Relaxed structures from a DFT study of these cases:
- the (110) surface of Mo3Al (Pm-3n)
- the (100) surface of Mo3Al (Pm-3n)
- the (210) surface of Mo3Al (Pm-3n)
- the (211) surface of Mo3Al (Pm-3n)
- the (111) surface of Mo3Al (Pm-3n)

They can include metastable forms and reference structures, such as a clean host or a free molecule. Learned potentials proposed many of the starting structures, and made any amorphous part.

A slab (6 Al and 17 Mo atoms), relaxed in rev-vdW-DF2 with the first 7 atoms held:
23
Lattice="4.9484 0 0 0 4.9484 0 0 0 26" pbc="T T F"
Al 0 0 10.948
Mo 2.474 1.237 10.948
Mo 2.474 3.711 10.948
Mo 0 2.474 12.185
Mo 1.237 0 13.422
Mo 3.711 0 13.422
Al 2.474 2.474 13.422
Al 0.001 4.947 5.904
Mo 2.475 1.213 6.189
Mo 2.476 3.732 6.189
Mo 4.947 2.473 7.132
Mo 3.724 0 8.481
Al 2.474 2.474 8.521
Mo 1.227 4.948 8.481
Mo 0 2.474 9.685
Mo 0 2.474 14.685
Mo 2.476 1.249 15.89
Mo 2.476 3.7 15.89
Al 0.002 4.948 15.85
Mo 0.001 2.473 17.238
Mo 1.26 0.001 18.182
Mo 3.691 0 18.182
Al 2.476 2.474 18.467

A slab (5 Al and 16 Mo atoms), relaxed in rev-vdW-DF2 with the first 5 atoms held:
21
Lattice="4.9484 0 0 0 4.9484 0 0 0 26" pbc="T T F"
Mo 0 2.474 10.948
Al 0 0 12.185
Mo 2.474 1.237 12.185
Mo 2.474 3.711 12.185
Mo 0 2.474 13.422
Mo 4.944 2.473 6.151
Al 4.946 4.948 7.091
Mo 2.472 1.238 7.295
Mo 2.472 3.709 7.296
Mo 4.946 2.474 8.455
Mo 1.23 0 9.681
Mo 3.717 0 9.681
Al 2.473 2.474 9.724
Al 2.475 2.474 14.648
Mo 1.232 0 14.69
Mo 3.719 0 14.69
Mo 0.003 2.474 15.916
Mo 2.477 1.238 17.076
Mo 2.477 3.709 17.075
Al 0.002 4.948 17.281
Mo 0.006 2.473 18.22

A slab (8 Al and 26 Mo atoms), relaxed in rev-vdW-DF2 with the first 6 atoms held:
34
Lattice="4.9484 0 0 0 6.998 0 0 0 27" pbc="T T F"
Mo 2.474 0.875 12.123
Mo 0 2.624 12.123
Mo 1.237 5.249 12.998
Mo 3.711 5.249 12.998
Mo 0 0.875 13.873
Mo 2.474 2.624 13.873
Mo 1.238 5.248 6.195
Mo 3.71 5.248 6.201
Mo 4.938 0.9 6.932
Mo 2.484 2.6 6.934
Al 2.469 0.034 7.708
Al 0.005 3.465 7.708
Mo 2.476 4.339 8.626
Mo 4.947 6.158 8.624
Mo 1.237 1.749 9.483
Mo 3.711 1.749 9.484
Mo 4.948 4.359 10.367
Mo 2.475 6.138 10.367
Al 0 -0.001 11.248
Al 2.474 3.5 11.248
Al 2.474 0 14.747
Al 0 3.5 14.748
Mo 2.474 4.359 15.63
Mo 0 6.138 15.63
Mo 1.237 1.75 16.512
Mo 3.711 1.75 16.513
Mo 0 4.34 17.372
Mo 2.474 6.158 17.371
Al 0 0.035 18.288
Al 2.474 3.465 18.289
Mo 2.473 0.899 19.063
Mo 0 2.6 19.063
Mo 1.238 5.251 19.799
Mo 3.709 5.251 19.798

A slab (8 Al and 22 Mo atoms), relaxed in rev-vdW-DF2 with the first 6 atoms held:
30
Lattice="4.9484 0 0 0 6.998 0 0 0 26" pbc="T T F"
Mo 2.474 0.875 11.248
Mo 0 2.624 11.248
Mo 1.237 5.249 12.123
Mo 3.711 5.249 12.123
Mo 0 0.875 12.998
Mo 2.474 2.624 12.998
Mo 0 1.061 6.236
Mo 2.474 2.438 6.236
Al 0 3.664 6.734
Al 2.474 6.834 6.734
Mo 2.474 4.284 7.781
Mo 0 6.214 7.781
Mo 1.236 1.749 8.632
Mo 3.711 1.75 8.632
Mo 0 4.348 9.466
Mo 2.474 6.149 9.466
Al 2.474 3.509 10.385
Al 0 6.988 10.385
Al 0 3.509 13.861
Al 2.474 6.988 13.861
Mo 2.474 4.348 14.78
Mo 0 6.149 14.78
Mo 1.237 1.75 15.615
Mo 3.711 1.75 15.615
Mo 0 4.284 16.465
Mo 2.475 6.213 16.465
Al 2.474 3.664 17.512
Al 0 6.834 17.512
Mo 2.474 1.061 18.011
Mo 0 2.439 18.011

A slab (10 Al and 24 Mo atoms), relaxed in rev-vdW-DF2 with the first 6 atoms held:
34
Lattice="4.9484 0 0 0 6.998 0 0 0 27" pbc="T T F"
Mo 0 4.374 12.123
Mo 2.474 6.123 12.123
Al 0 0 12.998
Al 2.474 3.499 12.998
Mo 2.474 0.875 13.873
Mo 0 2.624 13.873
Al 0.004 0.04 6.088
Al 2.479 3.458 6.088
Mo 2.478 0.821 6.894
Mo 0.005 2.678 6.894
Mo 1.242 5.248 7.792
Mo 3.716 5.249 7.792
Mo 0.003 0.934 8.614
Mo 2.477 2.565 8.614
Al 0.002 3.503 9.51
Al 2.477 6.993 9.509
Mo 2.476 4.37 10.375
Mo 0.002 6.127 10.375
Mo 1.238 1.749 11.248
Mo 3.712 1.75 11.247
Mo 1.237 5.249 14.749
Mo 3.712 5.249 14.749
Mo 0.001 0.871 15.621
Mo 2.475 2.629 15.622
Al 2.475 0.005 16.486
Al 0.001 3.495 16.486
Mo 2.475 4.433 17.382
Mo 0.001 6.064 17.382
Mo 3.713 1.749 18.204
Mo 1.239 1.75 18.204
Mo 0.004 4.32 19.102
Mo 2.478 6.177 19.102
Al 2.478 3.54 19.908
Al 0.003 6.958 19.908

A slab (6 Al and 24 Mo atoms), relaxed in rev-vdW-DF2 with the first 6 atoms held:
30
Lattice="4.9484 0 0 0 6.998 0 0 0 26" pbc="T T F"
Mo 0 4.374 11.248
Mo 2.474 6.123 11.248
Al 0 0 12.123
Al 2.474 3.499 12.123
Mo 2.474 0.875 12.998
Mo 0 2.624 12.998
Mo 2.479 0.712 6.128
Mo 0 2.788 6.128
Mo 1.238 5.249 7.017
Mo 3.712 5.248 7.017
Mo 0 0.894 7.612
Mo 2.474 2.606 7.613
Al 2.474 0.031 8.67
Al 0.001 3.468 8.67
Mo 2.475 4.352 9.49
Mo 0 6.145 9.49
Mo 1.237 1.749 10.385
Mo 3.711 1.75 10.385
Mo 1.237 5.248 13.861
Mo 3.711 5.249 13.862
Mo 0 0.853 14.756
Mo 2.475 2.646 14.756
Al 0.001 3.53 15.577
Al 2.474 6.967 15.577
Mo 2.475 4.393 16.634
Mo 0.001 6.104 16.634
Mo 3.711 1.748 17.229
Mo 1.238 1.751 17.23
Mo 4.941 4.211 18.119
Mo 2.48 6.286 18.119

A slab (10 Al and 27 Mo atoms), relaxed in rev-vdW-DF2 with the first 5 atoms held:
37
Lattice="6.998 0 0 -3.499 6.0605 0 0 0 26" pbc="T T F"
Al 0 4.04 11.714
Mo 4.374 0.505 12.428
Mo 1.75 2.02 12.428
Mo 4.374 3.535 12.428
Al 0 0 13.142
Al 3.498 2.023 6.061
Mo 0.765 1.52 6.857
Mo -2.561 4.64 6.86
Mo 1.792 5.961 6.859
Al 0 4.038 7.386
Mo 2.551 0.527 8.099
Mo 5.268 1.945 8.097
Mo 2.68 3.591 8.098
Al 0 0.001 8.948
Mo 0.867 2.543 9.556
Mo -1.729 4.04 9.555
Mo 0.864 5.539 9.556
Al 3.5 2.021 10.241
Mo 1.767 0.001 11.002
Mo 6.113 1.529 11.002
Mo 2.617 4.53 11.002
Mo -0.885 2.51 13.854
Mo 1.767 4.039 13.854
Mo -0.883 5.571 13.854
Al 3.498 2.02 14.615
Mo 5.268 0.001 15.3
Mo 0.865 1.496 15.301
Mo 4.362 4.561 15.3
Al 0 4.04 15.908
Mo 2.679 0.45 16.758
Mo 5.267 2.095 16.758
Mo 2.548 3.514 16.758
Al 3.498 6.058 17.47
Mo 0.763 2.514 17.997
Mo -1.7 4.139 17.997
Mo 0.936 5.463 17.998
Al 3.499 2.02 18.795

A slab (9 Al and 30 Mo atoms), relaxed in rev-vdW-DF2 with the first 7 atoms held:
39
Lattice="6.998 0 0 -3.499 6.0605 0 0 0 26" pbc="T T F"
Mo 1.75 0 11.714
Mo -0.875 1.515 11.714
Mo 2.624 4.545 11.714
Al 0 4.04 12.428
Mo 4.374 0.505 13.142
Mo 1.75 2.02 13.142
Mo 4.374 3.535 13.142
Mo -0.961 2.721 6.178
Mo 1.629 3.871 6.18
Mo -0.662 5.527 6.176
Al 3.5 2.018 6.645
Mo 0.793 1.551 7.38
Mo -2.554 4.601 7.381
Mo 1.762 5.973 7.381
Al 0.001 4.041 8.286
Mo 2.617 0.54 8.847
Mo 5.222 1.997 8.847
Mo 2.659 3.524 8.847
Al 0 0.001 9.542
Mo 0.892 2.508 10.292
Mo -1.773 4.034 10.292
Mo 0.881 5.579 10.292
Al 3.499 2.02 11.012
Al 0 0 13.845
Mo -0.881 2.502 14.564
Mo 1.773 4.046 14.564
Mo -0.892 5.572 14.564
Al 3.499 2.02 15.315
Mo 5.275 0.024 16.009
Mo 0.881 1.479 16.009
Mo 4.34 4.556 16.009
Al 0 4.04 16.57
Mo 2.707 0.472 17.475
Mo 5.237 2.108 17.475
Mo 2.552 3.481 17.476
Al 3.499 6.057 18.211
Mo 0.665 2.543 18.676
Mo -1.619 4.211 18.68
Mo 0.957 5.361 18.678

A slab (13 Al and 40 Mo atoms), relaxed in rev-vdW-DF2 with the first 9 atoms held:
53
Lattice="4.9484 0 0 0 11.0649 0 0 0 27" pbc="T T F"
Al 0 2.213 11.532
Mo 0 6.639 12.086
Mo 1.237 0 12.639
Mo 3.711 0 12.639
Mo 2.474 2.766 12.639
Al 2.474 5.532 12.639
Mo 2.474 8.299 12.639
Mo 0 4.426 13.192
Al 0 8.852 13.745
Al 2.475 7.696 5.929
Mo 2.476 4.911 6.089
Mo 2.473 10.537 6.124
Mo 1.229 2.222 6.194
Mo 3.717 2.223 6.193
Mo 0.001 6.764 6.634
Al 4.948 10.98 7.018
Mo 0.001 4.478 7.511
Mo 2.474 0.52 8.214
Mo 2.475 6.091 8.164
Mo 1.24 8.802 8.174
Mo 3.709 8.802 8.175
Al 2.475 3.333 8.282
Mo 0 2.22 8.766
Al 0.001 6.605 9.321
Mo 0 0.006 9.869
Mo 2.474 1.649 10.448
Mo 1.235 4.433 10.436
Mo 3.714 4.433 10.436
Mo 2.475 7.181 10.421
Al 2.474 9.938 10.409
Mo 0 8.842 10.965
Mo 0 2.223 14.313
Mo 1.235 6.632 14.842
Mo 3.714 6.632 14.842
Mo 2.474 9.416 14.83
Al 2.475 1.127 14.869
Mo 2.474 3.883 14.857
Mo 0 11.058 15.409
Al 0.001 4.46 15.957
Mo 0 8.845 16.512
Al 2.475 7.732 16.996
Mo 1.24 2.262 17.103
Mo 3.709 2.263 17.103
Mo 2.475 4.974 17.114
Mo 2.474 10.545 17.065
Mo 0.001 6.587 17.767
Al 0 0.084 18.261
Mo 0.001 4.301 18.645
Mo 1.23 8.842 19.085
Mo 3.717 8.841 19.085
Mo 2.474 0.525 19.156
Mo 2.477 6.154 19.189
Al 2.475 3.368 19.347

A slab (11 Al and 32 Mo atoms), relaxed in rev-vdW-DF2 with the first 9 atoms held:
43
Lattice="4.9484 0 0 0 11.0649 0 0 0 26" pbc="T T F"
Al 0 2.213 10.979
Mo 0 6.639 11.532
Mo 1.237 0 12.086
Mo 3.711 0 12.086
Mo 2.474 2.766 12.086
Al 2.474 5.532 12.086
Mo 2.474 8.299 12.086
Mo 0 4.426 12.639
Al 0 8.852 13.192
Mo 0.002 6.722 6.293
Al 4.947 11.023 6.644
Mo 0 4.604 7.183
Al 2.474 3.32 7.533
Mo 2.475 6.155 7.539
Mo 2.474 0.399 7.675
Mo 1.225 8.849 7.778
Mo 3.723 8.847 7.778
Mo 0 2.256 8.201
Al 0 6.642 8.872
Mo 0 0.046 9.333
Mo 2.474 1.659 9.799
Mo 1.249 4.402 9.852
Mo 3.699 4.402 9.852
Mo 2.474 7.166 9.851
Al 2.474 9.966 9.917
Mo 0 8.87 10.434
Mo 0.001 2.195 13.737
Al 2.475 1.098 14.254
Mo 2.474 3.899 14.321
Mo 1.249 6.663 14.319
Mo 3.699 6.663 14.32
Mo 2.474 9.406 14.372
Mo 0 11.019 14.838
Al 0 4.423 15.299
Mo 0 8.809 15.97
Mo 1.227 2.216 16.392
Mo 3.724 2.218 16.394
Mo 2.474 10.666 16.496
Mo 2.472 4.91 16.632
Al 2.474 7.745 16.638
Mo 4.948 6.461 16.988
Al 0 0.042 17.527
Mo 4.936 4.343 17.878

A slab (13 Al and 36 Mo atoms), relaxed in rev-vdW-DF2 with the first 13 atoms held:
49
Lattice="4.9484 0 0 0 11.0649 0 0 0 27" pbc="T T F"
Mo 2.474 1.66 11.532
Mo 1.237 4.426 11.532
Mo 3.711 4.426 11.532
Mo 2.474 7.192 11.532
Al 2.474 9.958 11.532
Mo 0 8.852 12.086
Al 0 2.213 12.639
Mo 0 6.639 13.192
Mo 1.237 0 13.745
Mo 3.711 0 13.745
Mo 2.474 2.766 13.745
Al 2.474 5.532 13.745
Mo 2.474 8.299 13.745
Al 0.004 4.412 6.077
Mo 0.004 8.962 6.768
Al 2.475 7.688 6.915
Mo 2.477 4.859 7.136
Mo 1.229 2.276 7.238
Mo 3.72 2.281 7.238
Mo 2.468 10.44 7.162
Mo 0 6.701 7.662
Al 4.945 0.063 8.176
Mo 0.001 4.456 8.792
Mo 2.473 0.514 9.31
Mo 2.475 6.109 9.255
Mo 1.246 8.856 9.286
Mo 3.703 8.856 9.286
Al 2.474 3.332 9.374
Mo 0 2.231 9.879
Al 0 6.651 10.423
Mo 0 11.062 10.969
Mo 0 4.428 14.309
Al 0 8.839 14.854
Mo 0 2.195 15.399
Al 2.474 1.094 15.904
Mo 2.473 3.912 15.968
Mo 1.246 6.635 15.992
Mo 3.703 6.635 15.992
Mo 2.475 9.381 16.023
Mo 0.001 11.035 16.486
Al 4.946 4.363 17.102
Mo 0 8.79 17.616
Mo 1.23 2.149 18.04
Mo 3.72 2.146 18.04
Mo 2.47 5.051 18.116
Mo 2.478 10.632 18.141
Al 2.475 7.803 18.363
Mo 0.002 6.529 18.51
Al 0.004 0.015 19.2

A slab (11 Al and 36 Mo atoms), relaxed in rev-vdW-DF2 with the first 13 atoms held:
47
Lattice="4.9484 0 0 0 11.0649 0 0 0 26" pbc="T T F"
Mo 2.474 1.66 10.979
Mo 1.237 4.426 10.979
Mo 3.711 4.426 10.979
Mo 2.474 7.192 10.979
Al 2.474 9.958 10.979
Mo 0 8.852 11.532
Al 0 2.213 12.086
Mo 0 6.639 12.639
Mo 1.237 0 13.192
Mo 3.711 0 13.192
Mo 2.474 2.766 13.192
Al 2.474 5.532 13.192
Mo 2.474 8.299 13.192
Mo 0.007 8.953 6.218
Al 2.477 7.69 6.32
Mo 2.463 10.428 6.62
Mo 1.252 2.213 6.71
Mo 3.696 2.222 6.712
Mo 2.484 4.879 6.653
Mo 0 6.749 7.134
Al 4.942 0.042 7.662
Mo 0.001 4.428 8.043
Mo 2.475 6.114 8.699
Mo 1.246 8.847 8.746
Mo 3.703 8.846 8.745
Mo 2.472 0.521 8.762
Al 2.474 3.338 8.825
Mo 0 2.246 9.316
Al 0.001 6.611 9.853
Mo 0 0.007 10.435
Mo 0 4.419 13.736
Al 0 8.88 14.318
Mo 0 2.18 14.856
Al 2.475 1.087 15.346
Mo 2.476 3.905 15.409
Mo 1.246 6.645 15.426
Mo 3.703 6.644 15.425
Mo 2.474 9.377 15.473
Mo 4.948 11.063 16.129
Al 0.006 4.384 16.509
Mo 0.001 8.741 17.037
Mo 1.252 2.205 17.46
Mo 3.696 2.213 17.461
Mo 2.464 10.612 17.519
Mo 2.484 5.063 17.551
Al 2.473 7.801 17.852
Mo 4.942 6.538 17.954

A slab (14 Al and 42 Mo atoms), relaxed in rev-vdW-DF2 with the first 8 atoms held:
56
Lattice="6.998 0 0 0 8.5708 0 0 0 27" pbc="T T F"
Mo 0.875 2.143 12.06
Mo 6.123 6.428 12.06
Mo 5.249 0.714 12.565
Al 3.499 2.857 12.565
Mo 1.75 5 12.565
Al 3.499 7.142 12.565
Mo 6.123 3.571 13.07
Mo 0.875 7.857 13.07
Mo 4.501 2.08 6.236
Mo 2.498 6.365 6.235
Al 0.092 2.936 6.409
Al 6.906 7.219 6.41
Mo 1.871 0.748 6.546
Mo 5.124 5.033 6.545
Mo 2.761 3.486 7.075
Mo 4.237 7.772 7.075
Mo 6.081 0.75 7.963
Mo 0.918 5.036 7.964
Mo 5.297 3.592 8.487
Mo 1.701 7.877 8.487
Al 3.494 1.404 8.604
Al 3.504 5.69 8.604
Mo 0.851 2.139 9.021
Mo 6.148 6.424 9.021
Mo 2.627 3.556 10.025
Mo 4.371 7.842 10.025
Al 6.978 0.013 10.527
Al 0.02 4.298 10.527
Mo 5.259 2.164 10.558
Mo 1.739 6.449 10.557
Mo 2.609 0.698 11.063
Mo 4.389 4.983 11.063
Mo 2.609 0.731 14.068
Mo 4.389 5.016 14.068
Al 6.978 1.416 14.604
Mo 1.739 3.55 14.573
Al 0.02 5.701 14.604
Mo 5.259 7.836 14.574
Mo 4.371 2.158 15.106
Mo 2.627 6.443 15.106
Mo 6.148 3.575 16.11
Mo 0.85 7.86 16.11
Al 3.494 0.024 16.527
Al 3.503 4.31 16.527
Mo 1.701 2.122 16.644
Mo 5.297 6.408 16.644
Mo 6.08 0.678 17.167
Mo 0.917 4.964 17.168
Mo 4.237 2.228 18.055
Mo 2.761 6.513 18.056
Mo 1.874 0.682 18.587
Mo 5.125 4.966 18.586
Al 6.906 2.779 18.721
Al 0.092 7.066 18.721
Mo 2.497 3.634 18.896
Mo 4.5 7.921 18.896

A slab (14 Al and 38 Mo atoms), relaxed in rev-vdW-DF2 with the first 8 atoms held:
52
Lattice="6.998 0 0 0 8.5708 0 0 0 26" pbc="T T F"
Mo 0.875 2.143 11.555
Mo 6.123 6.428 11.555
Mo 5.249 0.714 12.061
Al 3.499 2.857 12.061
Mo 1.75 5 12.061
Al 3.499 7.142 12.061
Mo 6.123 3.571 12.566
Mo 0.875 7.857 12.566
Al 6.932 2.906 5.973
Al 0.066 7.192 5.973
Mo 1.698 0.875 6.179
Mo 5.302 5.161 6.179
Mo 2.625 3.458 6.665
Mo 4.372 7.744 6.664
Mo 6.1 0.647 7.512
Mo 0.897 4.933 7.512
Al 3.552 1.415 8.015
Mo 5.252 3.624 8.003
Al 3.446 5.7 8.014
Mo 1.746 7.909 8.003
Mo 0.855 2.145 8.514
Mo 6.143 6.431 8.514
Mo 2.629 3.551 9.534
Mo 4.369 7.836 9.534
Mo 5.244 2.136 10.033
Al 0.007 4.284 10.037
Mo 1.754 6.422 10.033
Al 6.991 8.569 10.037
Mo 2.61 0.71 10.544
Mo 4.387 4.995 10.544
Mo 2.611 0.718 13.577
Mo 4.388 5.004 13.577
Al 6.991 1.43 14.084
Mo 1.754 3.578 14.088
Al 0.007 5.716 14.084
Mo 5.244 7.863 14.088
Mo 4.369 2.163 14.587
Mo 2.629 6.448 14.587
Mo 6.143 3.569 15.607
Mo 0.855 7.854 15.607
Al 3.552 0.013 16.107
Mo 1.746 2.09 16.118
Al 3.446 4.299 16.106
Mo 5.252 6.376 16.118
Mo 6.101 0.781 16.609
Mo 0.898 5.067 16.608
Mo 4.373 2.256 17.456
Mo 2.626 6.54 17.458
Mo 1.695 0.553 17.943
Mo 5.3 4.838 17.942
Al 0.067 2.809 18.148
Al 6.931 7.092 18.149

A slab (12 Al and 40 Mo atoms), relaxed in rev-vdW-DF2 with the first 12 atoms held:
52
Lattice="6.998 0 0 0 8.5708 0 0 0 27" pbc="T T F"
Al 0 0 11.555
Mo 5.249 2.143 11.555
Al 0 4.285 11.555
Mo 1.75 6.428 11.555
Mo 2.624 0.714 12.06
Mo 4.374 5 12.06
Mo 0.875 2.143 13.07
Mo 6.123 6.428 13.07
Mo 5.249 0.714 13.576
Al 3.499 2.857 13.576
Mo 1.75 5 13.576
Al 3.499 7.142 13.576
Mo 6.043 0.631 6.302
Mo 0.955 4.917 6.302
Mo 4.438 2.049 7.132
Mo 2.56 6.335 7.132
Mo 1.728 0.73 7.506
Al 0.003 2.799 7.469
Mo 5.27 5.016 7.506
Al 6.996 7.085 7.469
Mo 2.623 3.566 7.972
Mo 4.375 7.851 7.972
Mo 6.115 0.681 9.069
Mo 0.883 4.967 9.069
Al 3.492 1.416 9.536
Mo 5.275 3.588 9.49
Al 3.507 5.701 9.536
Mo 1.723 7.874 9.491
Mo 0.876 2.154 10.027
Mo 6.122 6.439 10.027
Mo 2.631 3.559 11.053
Mo 4.367 7.845 11.053
Mo 6.13 3.583 14.078
Mo 0.868 7.868 14.078
Mo 2.623 0.703 15.104
Mo 4.375 4.988 15.104
Al 0.007 1.441 15.595
Mo 1.776 3.554 15.641
Al 6.99 5.727 15.595
Mo 5.222 7.839 15.64
Mo 4.382 2.175 16.062
Mo 2.616 6.461 16.062
Mo 6.122 3.577 17.159
Mo 0.875 7.862 17.159
Mo 1.77 2.126 17.625
Mo 5.228 6.412 17.625
Al 3.496 0.057 17.661
Al 3.501 4.343 17.662
Mo 6.058 0.808 17.999
Mo 0.938 5.093 17.998
Mo 4.453 2.226 18.829
Mo 2.542 6.512 18.829
